Relaxed surfaces of Y3AsSe2 (C2/m)

Miller indices refer to the conventional cell with roughly a = 7.1 Å, b = 12.3 Å, c = 7.1 Å, beta = 109.5°. A slab's termination, or an adsorbate's site, needn't be the most stable one. Unless it was free, the lattice is the bulk crystal's, which may come from another functional.

A (10-1) slab (8 As, 16 Se and 24 Y atoms), relaxed in r2SCAN:
48
Lattice="8.1905 0 0 0 12.2666 0 0 0 24.1057" pbc="T T F"
Se 4.106 2.03 7.6
As 0 2.052 7.579
Se 4.12 6.133 7.554
Se 8.177 6.133 7.576
As 0 10.214 7.579
Se 4.106 10.237 7.6
Y 1.956 0 7.899
Y 6.246 0 7.89
Y 2.012 4.043 7.919
Y 6.194 4.027 7.917
Y 2.012 8.224 7.919
Y 6.194 8.239 7.917
Se 6.143 0 10.642
Y 0.041 2.089 10.563
Y 4.062 2.088 10.647
As 2.053 4.086 10.641
Y 0.083 6.133 10.588
Y 4.018 6.133 10.583
As 2.053 8.181 10.641
Y 0.041 10.177 10.563
Y 4.062 10.179 10.647
Se 2.055 0 10.658
Se 6.146 4.114 10.664
Se 6.146 8.153 10.664
Se 8.187 2.019 13.441
Se 4.087 6.133 13.448
Se 8.187 10.247 13.441
Y 2.124 0 13.523
Y 6.058 0 13.518
As 4.089 2.047 13.464
Y 2.08 4.045 13.459
Y 6.101 4.044 13.542
Se 8.189 6.133 13.464
Y 2.08 8.221 13.459
Y 6.101 8.223 13.542
As 4.089 10.219 13.464
Y 4.129 2.09 16.187
Y 8.138 2.106 16.189
Y 4.186 6.133 16.207
Y 8.086 6.133 16.216
Y 4.129 10.176 16.187
Y 8.138 10.16 16.189
Se 6.155 0 16.529
Se 2.035 4.103 16.506
As 6.141 4.081 16.527
Se 2.035 8.163 16.506
As 6.141 8.186 16.527
Se 2.022 0 16.551

A (131) slab (8 As, 16 Se and 24 Y atoms), relaxed in r2SCAN:
48
Lattice="9.1502 0 0 3.6601 10.9789 0 0 0 24.1139" pbc="T T F"
Se 7.738 0.449 7.588
As 2.292 2.285 7.576
Se 5.944 4.105 7.606
As 9.61 5.953 7.575
Se 4.128 7.777 7.569
Se 7.791 9.61 7.59
Y 4.953 1.403 7.912
Y 8.778 3.239 7.895
Y 3.118 4.99 7.897
Y 6.923 6.833 7.922
Y 10.513 8.611 7.918
Y 5.043 10.588 7.923
Y 7.839 0.438 10.644
Y 2.268 2.236 10.56
Y 9.552 5.959 10.556
As 6.86 6.859 10.646
Y 4.181 7.811 10.591
Y 7.712 9.573 10.596
As 5.034 10.52 10.647
Se 5.056 1.37 10.65
Se 8.687 3.201 10.658
Y 5.961 4.17 10.65
Se 3.185 5.036 10.663
Se 10.521 8.69 10.669
Se 2.289 2.289 13.444
As 7.776 0.459 13.466
Y 5.099 1.406 13.518
Y 8.63 3.167 13.523
As 5.95 4.119 13.468
Se 9.625 5.943 13.451
Y 6.85 6.809 13.464
Se 4.124 7.777 13.456
Se 7.755 9.609 13.463
Y 4.971 10.54 13.47
Y 3.258 5.02 13.558
Y 10.543 8.742 13.554
Y 7.768 0.391 16.191
Y 2.298 2.368 16.196
Y 5.887 4.146 16.192
Y 9.692 5.989 16.217
Y 4.032 7.74 16.219
Y 7.858 9.576 16.202
Se 5.019 1.369 16.524
Se 8.682 3.202 16.545
As 3.2 5.026 16.539
Se 6.867 6.874 16.508
As 10.519 8.694 16.538
Se 5.072 10.53 16.526
